Relaxed structures: F-43m SiC(110) on R-3 Ba2BiSbO6(11-20)

4 cells of SiC(110) on 1 of Ba2BiSbO6(11-20), with [1-10] along [1-10-1]; the film is strained by −1.4% and −2.7% in the plane and +0.7% along its normal. The learned potential PET-MAD placed the film on the substrate, for up to three pairs of terminations. DFT then relaxed up to 6 Å on each side of the interface, with the rest of the substrate held and the rest of the film rigid, and the same atoms of each slab alone.

The interface (12 Ba, 6 Bi, 48 C, 36 O, 6 Sb and 48 Si atoms), relaxed in r2SCAN+rVV10:
156
Lattice="6.0145 0 0 -0.1034 8.5416 0 0 0 50.4" pbc="T T F"
O 0.68 4.296 7.245
O 4.237 8.514 7.284
Bi 2.514 4.289 8.12
Ba 5.656 2.16 8.217
Ba 5.61 6.386 8.294
O 2.742 2.007 8.426
Sb 2.897 0.021 8.513
O 2.642 6.573 8.577
O 1.027 0.048 9.093
O 4.695 4.133 9.823
O 1.593 4.222 10.101
O 3.909 0.083 10.181
O -0.076 6.296 11.104
Bi 5.972 0.004 11.348
Ba 2.975 2.303 11.334
Sb 5.953 4.305 11.302
Ba 2.892 6.33 11.356
O 0.01 2.326 11.564
O 4.415 4.459 12.58
O 1.647 8.325 12.825
O 1.205 4.488 12.868
O 4.451 8.354 13.113
O 3.004 1.977 14.075
Sb 3.007 0 14.363
Ba 5.979 2.129 14.363
Bi 2.956 4.271 14.363
Ba -0.068 6.413 14.363
O 2.907 6.564 14.651
O 1.46 0.188 15.613
O 4.264 0.217 15.901
O 4.706 4.054 15.858
O 1.496 4.083 16.146
O -0.055 6.248 17.108
Bi 0 0 17.396
Ba 2.991 2.142 17.396
Sb -0.052 4.271 17.396
Ba 2.92 6.4 17.396
O 5.966 2.294 17.684
O 4.415 4.459 18.646
O 1.205 4.488 18.934
O 1.647 8.325 18.891
O 4.451 8.354 19.179
O 3.038 1.903 20.281
Bi 2.943 4.267 20.402
Sb 2.918 8.473 20.417
Ba 5.971 2.099 20.499
Ba 5.93 6.397 20.482
O 2.938 6.497 20.572
O 1.569 0.024 21.775
O 4.475 0.015 21.918
O 4.644 4.19 21.939
O 1.448 4.212 22.195
Ba 2.94 2.09 23.235
O 5.814 6.274 23.181
O 5.832 2.191 23.271
Ba 2.883 6.322 23.319
Sb 5.899 4.259 23.505
Bi 5.778 8.536 23.558
O 3.967 4.292 24.599
O 3.938 0.08 24.682
C 2.298 2.531 26.073
Si 0.826 3.547 26.076
Si 3.765 3.583 26.07
C 2.265 6.799 26.124
Si 3.738 7.857 26.145
C 5.242 6.861 26.257
C 5.299 2.668 26.394
Si 0.774 7.675 26.399
Si 2.315 1.52 27.611
Si 2.262 5.731 27.611
C 0.825 0.421 27.699
C 3.806 0.408 27.675
Si 5.308 1.451 27.74
C 3.768 4.649 27.66
C 0.747 4.653 27.653
Si 5.255 5.72 27.668
C 2.287 2.517 29.224
Si 0.782 3.594 29.222
Si 3.776 3.6 29.225
C 2.23 6.765 29.222
C 5.238 6.78 29.241
Si 3.722 7.864 29.215
C 5.293 2.527 29.273
Si 0.726 7.855 29.252
C 0.81 0.38 30.786
C 3.811 0.371 30.777
Si 2.308 1.465 30.77
Si 5.308 1.454 30.793
C 0.755 4.65 30.778
C 3.763 4.649 30.781
Si 2.254 5.727 30.777
Si 5.258 5.73 30.782
C 2.286 2.509 32.331
C 5.294 2.509 32.331
Si 0.777 3.591 32.331
Si 3.784 3.591 32.331
C 2.235 6.78 32.331
C 5.242 6.78 32.331
Si 0.725 7.862 32.331
Si 3.732 7.862 32.331
C 0.808 0.373 33.88
C 3.816 0.373 33.88
Si 2.307 1.456 33.88
Si 5.314 1.456 33.88
C 0.757 4.644 33.88
C 3.764 4.644 33.88
Si 2.255 5.727 33.88
Si 5.262 5.727 33.88
C 2.286 2.509 35.429
C 5.294 2.509 35.429
Si 0.777 3.591 35.429
Si 3.784 3.591 35.429
C 2.235 6.78 35.429
C 5.242 6.78 35.429
Si 0.725 7.862 35.429
Si 3.732 7.862 35.429
C 0.808 0.373 36.979
C 3.816 0.373 36.979
Si 2.307 1.456 36.979
Si 5.314 1.456 36.979
C 0.757 4.644 36.979
C 3.764 4.644 36.979
Si 2.255 5.727 36.979
Si 5.262 5.727 36.979
C 2.288 2.512 38.522
C 5.295 2.512 38.522
Si 0.777 3.593 38.528
Si 3.784 3.593 38.528
C 2.236 6.782 38.522
C 5.243 6.782 38.522
Si 0.726 7.864 38.528
Si 3.733 7.864 38.528
C 0.811 0.369 40.08
C 3.819 0.369 40.08
Si 2.308 1.453 40.052
Si 5.316 1.453 40.052
C 0.76 4.64 40.08
C 3.767 4.64 40.08
Si 2.257 5.723 40.052
Si 5.264 5.723 40.052
C 2.29 2.531 41.623
C 5.297 2.531 41.623
C 2.238 6.802 41.623
C 5.245 6.802 41.623
Si 0.779 3.594 41.669
Si 3.786 3.594 41.669
Si 0.727 7.864 41.669
Si 3.735 7.864 41.669
Si 2.315 1.236 42.928
Si 5.322 1.236 42.928
Si 2.263 5.506 42.928
Si 5.27 5.506 42.928
C 0.812 0.389 43.182
C 3.819 0.389 43.182
C 0.76 4.66 43.182
C 3.768 4.66 43.182

The strained slab of F-43m SiC(110) alone (48 C and 48 Si atoms), relaxed in r2SCAN+rVV10:
96
Lattice="6.0145 0 0 -0.1034 8.5416 0 0 0 30.24" pbc="T T F"
C 2.312 2.496 6.57
C 5.319 2.495 6.57
C 2.26 6.766 6.569
C 5.268 6.767 6.569
Si 0.806 3.369 6.823
Si 3.814 3.369 6.823
Si 0.755 7.64 6.822
Si 3.762 7.64 6.822
C 0.835 0.38 8.136
C 3.844 0.379 8.136
Si 2.333 1.444 8.091
Si 5.34 1.445 8.091
C 0.786 4.651 8.137
C 3.792 4.651 8.137
Si 2.282 5.716 8.091
Si 5.289 5.714 8.09
C 2.317 2.488 9.687
C 5.324 2.487 9.688
Si 0.806 3.571 9.71
Si 3.814 3.571 9.71
C 2.265 6.758 9.688
C 5.272 6.758 9.687
Si 0.754 7.842 9.709
Si 3.762 7.842 9.71
C 0.839 0.363 11.246
C 3.846 0.363 11.247
Si 2.335 1.446 11.241
Si 5.343 1.446 11.241
C 0.787 4.635 11.247
C 3.795 4.634 11.247
Si 2.284 5.717 11.241
Si 5.291 5.718 11.241
C 2.316 2.495 12.795
C 5.323 2.495 12.795
Si 0.806 3.577 12.795
Si 3.814 3.577 12.795
C 2.264 6.766 12.795
C 5.271 6.766 12.795
Si 0.755 7.848 12.795
Si 3.762 7.848 12.795
C 0.838 0.36 14.345
C 3.845 0.36 14.345
Si 2.336 1.442 14.345
Si 5.343 1.442 14.345
C 0.786 4.63 14.345
C 3.793 4.63 14.345
Si 2.284 5.713 14.345
Si 5.291 5.713 14.345
C 2.316 2.495 15.894
C 5.323 2.495 15.894
Si 0.806 3.577 15.894
Si 3.814 3.577 15.894
C 2.264 6.766 15.894
C 5.271 6.766 15.894
Si 0.755 7.848 15.894
Si 3.762 7.848 15.894
C 0.838 0.36 17.443
C 3.845 0.36 17.443
Si 2.336 1.442 17.443
Si 5.343 1.442 17.443
C 0.786 4.63 17.443
C 3.793 4.63 17.443
Si 2.284 5.713 17.443
Si 5.291 5.713 17.443
C 2.317 2.498 18.986
C 5.324 2.498 18.986
Si 0.807 3.579 18.993
Si 3.814 3.579 18.993
C 2.265 6.769 18.986
C 5.273 6.769 18.986
Si 0.755 7.85 18.993
Si 3.762 7.85 18.993
C 0.841 0.355 20.545
C 3.848 0.355 20.545
Si 2.338 1.439 20.517
Si 5.345 1.439 20.517
C 0.789 4.626 20.545
C 3.796 4.626 20.545
Si 2.286 5.71 20.517
Si 5.293 5.71 20.517
C 2.319 2.517 22.087
C 5.326 2.517 22.087
Si 0.808 3.58 22.133
Si 3.816 3.58 22.133
C 2.267 6.788 22.087
C 5.275 6.788 22.087
Si 0.757 7.851 22.133
Si 3.764 7.851 22.133
Si 2.344 1.222 23.392
Si 5.352 1.222 23.392
Si 2.293 5.492 23.392
Si 5.3 5.492 23.392
C 0.842 0.375 23.647
C 3.849 0.375 23.647
C 0.79 4.646 23.647
C 3.797 4.646 23.647

The interface (12 Ba, 6 Bi, 48 C, 36 O, 6 Sb and 48 Si atoms), relaxed in r2SCAN+rVV10:
156
Lattice="6.0145 0 0 -0.1034 8.5416 0 0 0 50.4" pbc="T T F"
O 1.667 0.005 7.234
O 5.295 4.296 7.165
Bi 3.452 4.273 8.017
Ba 0.333 2.189 8.23
Ba 0.265 6.415 8.271
Sb 3.131 0.03 8.443
O 3.272 2.019 8.38
O 3.193 6.58 8.485
O 4.989 0.059 9.059
O 4.432 4.21 9.932
O 1.356 4.189 9.968
O 2.1 0.081 10.097
O -0.06 6.307 11.1
Bi 0.088 0.001 11.341
Ba 2.999 2.316 11.294
Sb 5.949 4.313 11.299
Ba 2.936 6.304 11.28
O 5.941 2.329 11.532
O 4.415 4.459 12.576
O 1.647 8.325 12.821
O 1.205 4.488 12.864
O 4.451 8.354 13.109
O 3.004 1.977 14.071
Sb 3.007 0 14.359
Ba 5.979 2.129 14.359
Bi 2.956 4.271 14.359
Ba -0.068 6.413 14.359
O 2.907 6.564 14.647
O 1.46 0.188 15.609
O 4.264 0.217 15.897
O 4.706 4.054 15.854
O 1.496 4.083 16.142
O -0.055 6.248 17.104
Bi 0 0 17.392
Ba 2.991 2.142 17.392
Sb -0.052 4.271 17.392
Ba 2.92 6.4 17.392
O 5.966 2.294 17.68
O 4.415 4.459 18.642
O 1.205 4.488 18.93
O 1.647 8.325 18.887
O 4.451 8.354 19.175
O 3.104 1.92 20.277
Bi 2.881 4.278 20.412
Sb 2.935 8.491 20.411
Ba 5.952 2.105 20.481
Ba 5.917 6.389 20.488
O 2.908 6.514 20.584
O 1.617 0.095 21.762
O 4.389 8.511 21.942
O 1.167 4.155 22.007
O 4.301 4.341 22.178
O 5.711 2.242 23.223
O -0.005 6.285 23.231
Ba 2.857 6.41 23.35
Ba 2.914 2.186 23.356
Bi 5.989 0.002 23.506
Sb 5.824 4.253 23.511
O 1.514 4.131 24.709
O 4.155 8.361 24.786
Si 4.535 4.939 26.134
Si 4.443 0.624 26.222
C 3.01 1.708 26.231
Si 1.564 4.874 26.19
C 3.021 5.905 26.22
C 5.993 1.566 26.304
C 0.047 5.837 26.428
Si 1.544 0.796 26.506
Si 0.01 2.733 27.728
Si 3.017 2.752 27.719
C 4.534 3.817 27.723
Si 2.997 6.955 27.714
C 1.503 3.804 27.755
Si -0.038 7.022 27.796
C 1.484 8.048 27.789
C 4.461 8.074 27.758
Si 1.56 0.617 29.338
Si 4.552 0.604 29.301
C 0.038 1.686 29.319
C 3.054 1.705 29.315
Si 1.493 4.867 29.305
Si 4.504 4.876 29.299
C 2.992 5.946 29.312
C -0.015 5.952 29.342
Si 0.021 2.741 30.862
Si 3.03 2.744 30.862
C 1.518 3.821 30.864
C 4.526 3.822 30.858
Si -0.035 7.013 30.871
Si 2.978 7.003 30.855
C 1.468 8.09 30.869
C 4.47 8.094 30.861
Si 1.55 0.606 32.413
Si 4.557 0.606 32.413
C 0.041 1.688 32.413
C 3.048 1.688 32.413
Si 1.498 4.877 32.413
Si 4.506 4.877 32.413
C -0.011 5.959 32.413
C 2.996 5.959 32.413
Si 0.021 2.741 33.962
Si 3.028 2.741 33.962
C 1.519 3.823 33.963
C 4.526 3.823 33.963
Si -0.031 7.012 33.962
Si 2.976 7.012 33.962
C 1.467 8.094 33.963
C 4.474 8.094 33.963
Si 1.55 0.606 35.512
Si 4.557 0.606 35.512
C 0.041 1.688 35.512
C 3.048 1.688 35.512
Si 1.498 4.877 35.512
Si 4.506 4.877 35.512
C -0.011 5.959 35.512
C 2.996 5.959 35.512
Si 0.021 2.741 37.061
Si 3.028 2.741 37.061
C 1.519 3.823 37.061
C 4.526 3.823 37.061
Si -0.031 7.012 37.061
Si 2.976 7.012 37.061
C 1.467 8.094 37.061
C 4.474 8.094 37.061
Si 1.55 0.604 38.61
Si 4.557 0.604 38.61
C 0.039 1.685 38.604
C 3.047 1.685 38.604
Si 1.498 4.874 38.61
Si 4.505 4.874 38.61
C -0.012 5.956 38.604
C 2.995 5.956 38.604
Si 0.019 2.744 40.135
Si 3.026 2.744 40.135
Si -0.033 7.015 40.135
Si 2.974 7.015 40.135
C 1.516 3.828 40.163
C 4.523 3.828 40.163
C 1.464 8.098 40.163
C 4.471 8.098 40.163
C 0.037 1.666 41.705
C 3.045 1.666 41.705
C -0.014 5.937 41.705
C 2.993 5.937 41.705
Si 1.548 0.603 41.751
Si 4.555 0.603 41.751
Si 1.496 4.874 41.751
Si 4.504 4.874 41.751
Si 0.012 2.962 43.01
Si 3.019 2.962 43.01
Si -0.04 7.232 43.01
Si 2.968 7.232 43.01
C 1.515 3.808 43.265
C 4.522 3.808 43.265
C 1.463 8.079 43.265
C 4.471 8.079 43.265
